Relaxed structures: amorphous Zr78Al15Co7

A learned potential made each cell by melting and quenching, and DFT then relaxed it at 0 K.

A cell of the glass, with its volume free (15 Al, 7 Co and 78 Zr atoms), relaxed in r2SCAN:
100
Lattice="12.8601 0 0 0 12.8601 0 0 0 12.8601" pbc="T T T"
Zr 7.771 2.779 0
Zr 11.973 6.386 0.032
Zr 10.515 1.51 0.192
Al 5.714 4.805 0.191
Zr 10.042 8.954 0.235
Zr 1.39 1.025 0.309
Co 0.419 9.363 0.524
Al 4.035 12.275 0.73
Zr 11.765 11.423 0.786
Zr 3.679 9.154 0.981
Zr 1.527 7.228 1.337
Zr 8.755 12.064 1.306
Zr 6.694 7.478 1.517
Zr 10.783 4.078 1.714
Zr 6.293 10.451 1.688
Zr 1.256 3.802 1.804
Zr 1.654 11.183 2.058
Co 5.123 3.425 2.265
Zr 3.781 5.712 2.265
Zr 9.67 6.678 2.299
Al 11.912 8.431 2.295
Zr 6.312 1.107 2.4
Zr 7.521 4.568 2.504
Zr 12.573 1.078 2.748
Zr 3.199 1.646 2.715
Zr 9.149 9.657 2.957
Zr 9.567 2.011 3.172
Co 10.255 12.509 3.205
Zr 12.671 5.834 3.57
Zr 4.633 8.382 3.689
Zr 4.321 11.594 3.74
Zr 11.874 10.842 3.835
Zr 1.47 8.896 3.898
Zr 7.654 7.402 4.507
Al 6.701 10.231 4.545
Al 11.958 3.166 4.579
Zr 5.243 4.844 4.595
Zr 8.019 12.738 4.629
Zr 1.768 12.628 4.841
Al 7.406 2.777 4.871
Zr 2.1 3.623 4.903
Zr 9.712 5.036 4.902
Zr 11.099 7.893 5.104
Zr 4.57 1.657 5.186
Zr 2.519 6.503 5.27
Zr 11.128 0.303 5.631
Zr 9.516 10.364 5.966
Co 0.622 8.182 6.19
Al 5.284 7.261 6.262
Zr 3.222 9.672 6.26
Zr 12.546 5.184 6.598
Zr 12.789 10.689 6.593
Zr 5.634 12.341 6.589
Zr 0.704 1.777 6.719
Zr 9.686 2.594 6.768
Zr 7.3 5.122 6.904
Co 3.014 12.277 6.891
Al 8.984 7.64 7.129
Zr 4.284 4.832 7.284
Zr 6.647 9.54 7.274
Al 8.648 12.697 7.44
Zr 6.784 2.125 7.653
Zr 3.862 1.742 8.102
Al 1.678 6.973 8.063
Zr 11.785 8.091 8.133
Zr 1.818 4.06 8.253
Zr 10.078 5.162 8.269
Al 4.226 10.898 8.61
Zr 11.249 12.224 8.673
Zr 1.43 12.773 8.835
Zr 4.218 7.883 8.866
Zr 1.588 9.803 8.87
Zr 9.241 9.835 9.089
Zr 11.852 2.651 9.196
Zr 7.174 7.11 9.397
Zr 6.776 11.967 9.447
Co 6.203 9.313 9.754
Zr 7.798 4.182 9.98
Zr 12.811 5.556 10.049
Co 2.871 5.841 9.964
Zr 9.118 1.365 10.064
Zr 4.763 4.278 10.187
Al 6.26 1.812 10.458
Zr 10.15 7.181 10.549
Zr 3.992 0.123 10.647
Zr 2.072 2.454 10.616
Zr 11.954 9.684 10.893
Zr 12.195 0.281 11.098
Zr 1.805 7.914 11.151
Al 10.302 4.159 11.375
Zr 4.52 10.219 11.369
Al 9.665 11.617 11.419
Zr 4.971 7.171 11.766
Zr 7.512 9.412 11.794
Zr 1.67 11.048 11.822
Al 12.658 3.379 12.146
Zr 2.524 5.039 12.259
Zr 6.799 12.642 12.275
Zr 8.234 5.981 12.445
Zr 4.411 2.291 12.853

A cell of the glass, with its volume free (15 Al, 7 Co and 78 Zr atoms), relaxed in r2SCAN:
100
Lattice="12.8715 0 0 0 12.8715 0 0 0 12.8715" pbc="T T T"
Al 6.727 10.935 0.03
Zr 3.734 6.605 0.058
Zr 8.141 3.494 0.314
Zr 0.58 7.028 0.297
Zr 0.201 1.715 0.366
Zr 11.628 4.408 0.655
Zr 9.768 6.593 0.78
Zr 11.233 9.14 0.924
Zr 8.166 0.28 1.197
Al 2.569 11.88 1.391
Zr 3.01 2.021 1.452
Zr 6.696 6.731 1.583
Zr 5.316 0.196 1.693
Zr 4.683 9.539 1.882
Zr 2.5 4.948 2.04
Zr 5.437 3.777 2.101
Zr 8.248 9.855 2.06
Zr 10.739 11.817 2.19
Zr 10.597 1.901 2.324
Al 2.317 7.72 2.435
Zr 0.714 10.048 2.592
Al 7.878 2.598 2.925
Zr 0.119 3.6 3.128
Zr 12.175 6.841 3.061
Zr 0.463 0.409 3.198
Zr 9.877 4.683 3.39
Co 6.338 8.489 3.576
Zr 8.735 7.488 3.772
Zr 4.584 6.582 3.857
Al 10.981 9.489 3.859
Zr 2.89 2.625 4.182
Zr 6.149 11.135 4.168
Zr 3.326 12.366 4.181
Zr 8.674 0.154 4.27
Zr 5.868 1.51 4.494
Zr 6.995 4.886 4.625
Zr 3.225 9.328 4.599
Zr 1.756 5.936 4.894
Co 8.629 2.554 5.204
Al 0.463 8.541 5.223
Al 0.939 11.116 5.179
Zr 11.414 2.289 5.332
Co 1.027 0.903 5.44
Al 11.949 5.076 5.484
Zr 8.674 10.086 5.5
Zr 11.214 12.075 5.663
Zr 4.257 4.261 6.142
Zr 10.779 7.628 6.054
Zr 5.579 8.508 6.165
Zr 9.121 4.677 6.625
Zr 1.343 3.273 6.695
Al 8.111 7.456 6.676
Al 4.502 11.2 6.713
Zr 4.175 1.331 6.766
Al 6.765 2.801 6.97
Zr 7.116 12.523 7.032
Zr 9.429 1.443 7.39
Zr 3.321 6.818 7.436
Zr 1.838 12.529 7.369
Zr 2.136 9.475 7.47
Co 6.757 10.145 7.493
Zr 12.295 10.083 7.592
Zr 6.282 5.595 7.804
Zr 0.138 6.919 7.779
Zr 12.316 1.283 8.061
Zr 11.5 4.235 8.235
Zr 9.31 9.843 8.543
Zr 9.737 6.782 8.944
Co 6.487 1.141 9.021
Zr 4.684 3.231 9.121
Zr 1.843 4.883 9.246
Zr 6.883 7.939 9.263
Zr 4.282 9.418 9.253
Zr 4.359 12.78 9.342
Zr 1.91 1.962 9.624
Co 10.373 2.062 9.607
Zr 7.85 3.127 9.687
Zr 11.209 12.009 9.723
Al 8.58 0.238 9.915
Zr 6.802 10.868 10.009
Al 4.428 6.22 10.115
Zr 1.486 11.379 10.09
Zr 1.876 7.739 10.23
Zr 12.002 9.215 10.583
Al 12.316 3.199 10.74
Co 12.763 0.798 10.845
Zr 12.007 6.193 10.824
Zr 9.778 4.641 11.066
Zr 6.87 5.674 11.474
Zr 8.768 8.436 11.468
Zr 6.264 0.984 11.649
Al 4.397 11.202 11.833
Zr 2.834 0.701 11.946
Zr 5.528 8.464 11.918
Zr 10.269 1.368 11.991
Zr 4.519 3.58 12.042
Zr 9.527 11.177 12.135
Zr 1.675 4.213 12.158
Zr 2.18 9.51 12.608
Zr 12.774 11.61 12.672

A cell of the glass, with its volume free (15 Al, 7 Co and 78 Zr atoms), relaxed in r2SCAN:
100
Lattice="12.846 0 0 0 12.846 0 0 0 12.846" pbc="T T T"
Zr 2.606 0.907 0.088
Co 1.679 11.381 0.052
Zr 2.989 9.291 0.331
Al 7.705 11.065 0.713
Al 5.298 2.094 0.753
Zr 11.118 7.722 0.751
Zr 0.436 2.478 0.892
Zr 5.425 4.977 1.056
Zr 8.08 3.285 1.173
Zr 12.606 12.5 1.292
Al 2.833 6.265 1.5
Zr 9.615 0.491 1.618
Zr 0.057 5.217 1.623
Co 0.735 7.683 1.65
Co 0.338 9.943 1.827
Al 5.175 7.688 1.88
Al 10.833 3.093 1.998
Zr 8.104 8.356 2.042
Zr 10.545 10.401 2.174
Zr 2.981 3.457 2.347
Zr 5.203 10.519 2.393
Al 2.39 11.508 2.353
Zr 6.979 0.356 2.472
Zr 10.089 5.645 2.981
Al 5.919 3.117 3.347
Zr 2.485 8.642 3.298
Zr 4.272 0.632 3.399
Co 11.819 1.15 3.395
Zr 7.21 5.718 3.752
Zr 11.94 8.081 3.849
Zr 1.393 1.379 3.878
Zr 8.899 2.951 4.008
Zr 4.455 5.855 4.121
Zr 8.335 10.608 4.174
Zr 1.482 5.71 4.317
Zr 0.084 11.416 4.276
Zr 9.895 0.127 4.508
Zr 5.971 8.702 4.578
Zr 11.905 3.521 4.663
Zr 8.992 7.772 4.912
Al 5.945 11.648 4.939
Zr 3.205 10.993 5.132
Zr 3.701 3.128 5.235
Co 11.85 5.944 5.44
Zr 7.103 1.365 5.462
Al 12.198 0.898 5.942
Zr 9.382 4.984 6.129
Zr 3.431 7.849 6.059
Zr 10.661 10.325 6.084
Zr 0.722 9.195 6.224
Zr 6.293 4.053 6.569
Zr 4.751 0.547 6.711
Zr 1.907 0.416 6.949
Zr 1.321 3.531 6.906
Co 3.454 5.269 6.91
Zr 6.29 6.82 6.884
Zr 9.651 1.986 7.067
Al 1.052 6.432 7.086
Zr 10.991 7.562 7.257
Zr 8.083 12.042 7.306
Zr 8.231 9.061 7.544
Zr 5.521 10.089 7.518
Al 4.025 2.913 8.104
Zr 2.729 10.405 8.057
Zr 12.38 11.807 8.083
Zr 11.698 4.956 8.327
Zr 12.172 2.034 8.693
Zr 6.931 1.902 8.772
Zr 8.446 5.847 8.948
Zr 3.439 7.54 8.967
Zr 0.419 8.514 9.171
Zr 1.928 4.974 9.438
Zr 10.335 10.112 9.391
Zr 4.854 12.512 9.418
Zr 5.175 5.057 9.477
Al 9.711 0.323 9.592
Zr 2.107 1.814 9.87
Zr 9.638 3.364 9.852
Zr 6.574 7.942 9.879
Zr 7.396 11.075 10.303
Zr 11.005 7.015 10.451
Al 4.527 9.845 10.485
Zr 2.165 11.547 10.542
Co 2.204 8.938 10.862
Al 4.792 2.07 10.961
Zr 12.536 0.157 11.068
Zr 12.73 3.74 11.113
Zr 7.003 3.833 11.41
Zr 7.512 0.877 11.842
Zr 4.315 6.916 11.787
Zr 8.918 8.861 11.79
Zr 1.052 6.815 11.92
Zr 12.631 9.786 12.014
Zr 10.467 1.913 12.135
Zr 10.064 11.616 12.06
Zr 2.955 4.061 12.179
Zr 7.614 6.436 12.508
Zr 10.326 4.981 12.569
Al 6.113 9.164 12.622
Zr 4.967 12.043 12.628

A cell of the glass, with its volume free (15 Al, 7 Co and 78 Zr atoms), relaxed in r2SCAN:
100
Lattice="12.8495 0 0 0 12.8495 0 0 0 12.8495" pbc="T T T"
Zr 7.77 0.061 0.095
Zr 5.475 5.33 0.319
Co 1.942 5.505 0.528
Al 7.484 3.051 0.63
Zr 9.531 5.037 0.646
Zr 12.455 4.125 0.728
Co 0.779 8.697 0.779
Zr 0.502 11.241 0.814
Zr 11.723 7.106 0.945
Al 2.977 7.62 0.926
Zr 8.058 7.641 0.918
Zr 10.376 9.581 0.867
Zr 0.038 1.19 1.077
Zr 2.519 3.316 1.516
Al 5.234 12.28 1.485
Zr 10.022 2.273 1.897
Zr 3.204 10.281 1.879
Zr 7.388 10.397 1.937
Zr 10.242 12.057 2.326
Al 5.422 8.015 2.39
Al 5.496 3.224 2.457
Zr 2.584 0.37 2.583
Zr 7.434 0.84 2.81
Zr 7.298 5.528 2.901
Zr 3.859 5.613 2.875
Zr 0.759 6.187 2.999
Zr 12.782 9.38 3.058
Co 9.58 9.711 3.379
Co 8.091 3.195 3.499
Al 12.83 12.556 3.592
Zr 10.533 4.507 3.751
Zr 10.398 7.454 3.815
Zr 0.344 2.717 3.981
Zr 2.84 8.288 3.968
Al 7.563 8.396 4.05
Zr 4.937 0.916 4.205
Zr 5.078 10.537 4.278
Al 3.155 3.269 4.463
Zr 10.371 1.188 4.611
Zr 8.185 11.184 4.868
Zr 5.261 6.744 5.164
Zr 1.994 11.038 5.201
Zr 5.884 3.757 5.26
Zr 11.393 10.752 5.305
Al 12.543 5.263 5.567
Al 8.839 3.413 5.828
Zr 2.462 5.828 5.77
Zr 8.026 6.135 5.806
Zr 0.287 8.06 5.88
Zr 7.406 0.951 6.026
Zr 2.79 1.084 6.219
Co 1.386 3.35 6.441
Zr 0.041 0.221 6.514
Zr 9.598 8.799 6.486
Zr 6.425 8.926 6.747
Zr 3.496 9.048 6.771
Zr 11.679 2.89 6.856
Zr 5.028 11.808 7.204
Al 5.212 1.835 7.33
Zr 9.872 12.634 7.253
Zr 10.217 5.537 7.384
Zr 3.553 4.078 7.961
Zr 6.89 3.959 8.053
Zr 0.268 10.353 8.132
Zr 7.723 10.977 8.071
Zr 5.322 6.546 8.324
Zr 0.596 5.1 8.381
Co 6.945 0.614 8.565
Zr 9.149 2.51 8.575
Zr 2.717 11.556 8.723
Zr 1.316 1.987 8.762
Zr 8.304 7.577 8.802
Zr 2.128 7.65 8.813
Zr 11.863 7.686 8.79
Zr 11.442 0.819 9.335
Zr 10.299 10.244 9.35
Zr 5.012 9.272 9.586
Zr 3.955 1.43 9.809
Al 8.745 12.719 10.153
Zr 11.13 4.536 10.253
Al 5.143 4.311 10.44
Zr 6.863 2.07 10.558
Zr 5.778 11.985 10.6
Zr 0.66 12.425 10.731
Zr 7.997 4.93 10.768
Zr 3.765 6.79 11.123
Al 6.633 7.365 11.162
Al 12.77 2.397 11.281
Zr 2.384 3.974 11.262
Zr 9.971 7.359 11.277
Zr 0.617 6.567 11.437
Zr 12.287 9.413 11.352
Zr 2.403 9.552 11.429
Zr 8.127 9.976 11.553
Zr 9.915 2.281 11.821
Zr 10.818 12.186 12.157
Co 2.114 1.761 12.305
Zr 3.159 12.363 12.346
Zr 5.301 9.413 12.667
Zr 4.869 1.92 12.823

A cell of the glass, with its volume free (15 Al, 7 Co and 78 Zr atoms), relaxed in r2SCAN:
100
Lattice="12.8605 0 0 0 12.8605 0 0 0 12.8605" pbc="T T T"
Co 12.285 1.933 0.147
Zr 3.782 5.732 0.053
Zr 9.127 7.294 0.127
Zr 11.236 4.725 0.313
Zr 9.204 2.147 0.406
Zr 4.087 1.564 0.512
Zr 6.233 3.917 0.534
Al 1.131 6.326 0.988
Zr 4.394 8.815 1.244
Zr 9.089 12.21 1.382
Zr 12.256 12.51 1.407
Zr 7.635 9.43 1.555
Zr 5.209 11.556 1.63
Zr 0.807 9.134 1.719
Co 6.572 1.57 1.803
Al 1.538 1.922 1.884
Zr 2.355 11.812 1.996
Zr 6.348 6.489 2.054
Zr 11.35 7.129 2.175
Co 3.041 7.143 2.315
Zr 3.274 4.271 2.424
Zr 9.112 4.728 2.425
Co 0.214 4.45 2.492
Zr 10.677 10.068 2.513
Zr 11.544 2.556 2.705
Al 8.632 1.875 3.261
Zr 6.34 3.714 3.403
Zr 3.918 1.386 3.748
Zr 6.95 12.577 3.747
Al 0.782 0.621 3.882
Zr 1.264 6.521 3.963
Zr 6.067 9.207 3.964
Zr 2.684 9.271 4.03
Al 0.289 10.971 3.996
Zr 10.686 12.839 4.047
Zr 8.661 7.228 4.071
Al 4.382 11.505 4.343
Zr 11.524 5.283 4.528
Zr 4.401 6.645 4.479
Zr 1.28 3.371 4.648
Zr 11.79 8.542 4.765
Zr 8.868 10.271 4.935
Al 4.139 3.878 5.346
Zr 9.603 3.262 5.476
Zr 6.556 2.227 5.774
Co 6.662 11.039 5.767
Zr 6.879 5.238 5.964
Zr 2.213 12.199 6.065
Zr 8.782 0.3 6.289
Al 2.44 7.506 6.316
Zr 12.463 1.371 6.359
Zr 4.488 9.595 6.523
Zr 11.416 11.417 6.546
Zr 7.277 8.197 6.671
Zr 5.127 12.745 6.781
Zr 9.634 6.024 6.913
Zr 0.899 9.75 6.917
Zr 2.832 2.038 7.093
Zr 10.297 8.868 7.326
Zr 11.91 4.03 7.508
Zr 2.299 4.897 7.535
Al 4.747 6.817 7.494
Zr 12.731 6.89 7.568
Zr 7.808 10.863 8.058
Zr 5.175 3.745 8.281
Zr 8.426 3.6 8.444
Al 6.967 1.123 8.463
Zr 10.667 1.149 8.488
Al 3.386 11.145 8.58
Zr 2.426 8.403 8.96
Zr 0.772 12.139 9.12
Zr 7.124 6.366 9.169
Al 10.37 11.063 9.385
Zr 0.765 2.438 9.511
Zr 5.33 9.092 9.538
Zr 3.755 0.914 9.743
Zr 10.853 5.695 9.775
Zr 12.492 9.196 9.763
Al 5.893 11.928 9.942
Al 4.093 6.233 9.991
Zr 9.441 8.365 9.986
Zr 1.149 5.731 10.331
Zr 8.699 0.264 10.653
Co 6.017 4.77 10.739
Zr 10.737 2.842 10.765
Zr 3.413 3.481 10.839
Zr 6.562 2.445 10.94
Zr 11.557 0.038 11.273
Zr 7.647 10.099 11.39
Zr 8.576 4.746 11.601
Zr 3.452 11.263 11.574
Zr 2.64 8.228 11.85
Zr 1.529 0.727 11.97
Zr 6.167 7.212 11.971
Zr 12.134 7.495 12.069
Co 5.432 10.048 12.107
Al 0.621 10.69 12.072
Zr 10.583 10.102 12.357
Zr 1.103 3.722 12.64
Zr 6.625 12.851 12.585

A cell of the glass, with its volume free (15 Al, 7 Co and 78 Zr atoms), relaxed in r2SCAN:
100
Lattice="12.8419 0 0 0 12.8419 0 0 0 12.8419" pbc="T T T"
Al 4.264 2.343 0.014
Zr 7.299 5.85 0.206
Zr 10.677 5.692 0.312
Co 3.804 4.704 0.368
Zr 1.335 5.825 0.522
Zr 2.41 8.531 1.118
Zr 7.57 11.04 1.101
Zr 9.142 0.778 1.204
Zr 9.207 8.286 1.244
Zr 10.964 10.899 1.21
Zr 4.258 11.047 1.176
Zr 12.526 0.846 1.608
Zr 5.959 8.478 1.556
Zr 5.987 0.827 1.725
Al 2.856 0.713 1.962
Zr 12.38 3.812 1.957
Zr 8.905 3.779 2.115
Zr 5.807 3.874 2.051
Zr 1.259 11.12 2.145
Zr 12.556 8.042 2.23
Zr 2.615 3.543 2.322
Zr 4.17 6.413 2.307
Zr 10.672 6.078 3.368
Zr 7.412 6.29 3.523
Zr 3.641 9.165 3.739
Al 7.907 9.175 3.71
Zr 5.894 11.338 3.723
Zr 9.086 11.866 3.654
Zr 1.5 6.018 3.768
Zr 10.705 1.781 3.999
Zr 10.765 9.194 4.015
Al 12.094 11.901 4
Zr 1.113 1.523 4.202
Zr 4.457 1.796 4.225
Zr 7.543 1.837 4.325
Al 2.999 11.991 4.465
Zr 4.508 4.822 4.779
Zr 1.003 9.408 4.768
Al 12.321 4.039 4.854
Al 9.392 4.209 4.992
Co 6.923 4.25 5.043
Zr 5.884 8.619 5.586
Zr 12.363 6.919 5.765
Al 10.577 12.562 5.982
Zr 2.028 3.93 6.168
Zr 3.071 7.071 6.186
Zr 9.005 7.437 6.207
Co 8.136 0.278 6.266
Zr 5.675 12.569 6.278
Zr 8.297 10.604 6.352
Zr 3.569 10.223 6.734
Zr 2.914 1.175 6.786
Zr 12.563 1.795 6.849
Zr 0.792 11.701 6.771
Zr 5.919 2.759 6.921
Zr 11.234 9.804 6.858
Zr 6.059 6.166 7.03
Al 8.323 4.72 7.244
Zr 9.381 2.158 7.306
Zr 11.153 4.547 7.493
Al 0.992 8.603 7.645
Co 7.005 8.397 7.928
Zr 1.063 5.623 8.276
Zr 4.037 4.879 8.554
Co 8.855 6.589 8.683
Zr 10.405 12.256 8.661
Zr 4.201 8.046 8.833
Zr 6.34 10.552 8.822
Zr 7.283 0.557 8.897
Zr 11.386 7.167 9.024
Zr 3.939 12.327 9.034
Zr 9.14 9.251 9.102
Zr 1.604 2.677 9.2
Al 2.009 10.339 9.229
Zr 7.015 3.588 9.426
Al 0.734 12.737 9.465
Zr 11.461 2.175 9.681
Zr 4.41 2.181 9.933
Zr 12.054 10.155 9.897
Zr 6.715 6.761 10.026
Zr 9.512 4.611 10.276
Co 9.171 1.584 10.536
Zr 1.525 7.733 10.565
Zr 12.485 4.903 10.89
Al 2.564 4.837 10.954
Zr 4.231 10.039 11.142
Al 9.313 7.329 11.242
Zr 8.93 11.973 11.317
Al 5.268 4.544 11.369
Zr 7.138 9.325 11.637
Zr 5.835 12.655 11.556
Co 9.836 9.724 11.835
Zr 11.94 12.717 11.783
Zr 2.715 0.144 11.952
Zr 4.253 7.104 11.999
Zr 1.329 10.522 11.973
Zr 7.364 2.605 12.233
Zr 11.984 8.303 12.231
Zr 1.235 2.693 12.385
Zr 10.658 2.686 12.479
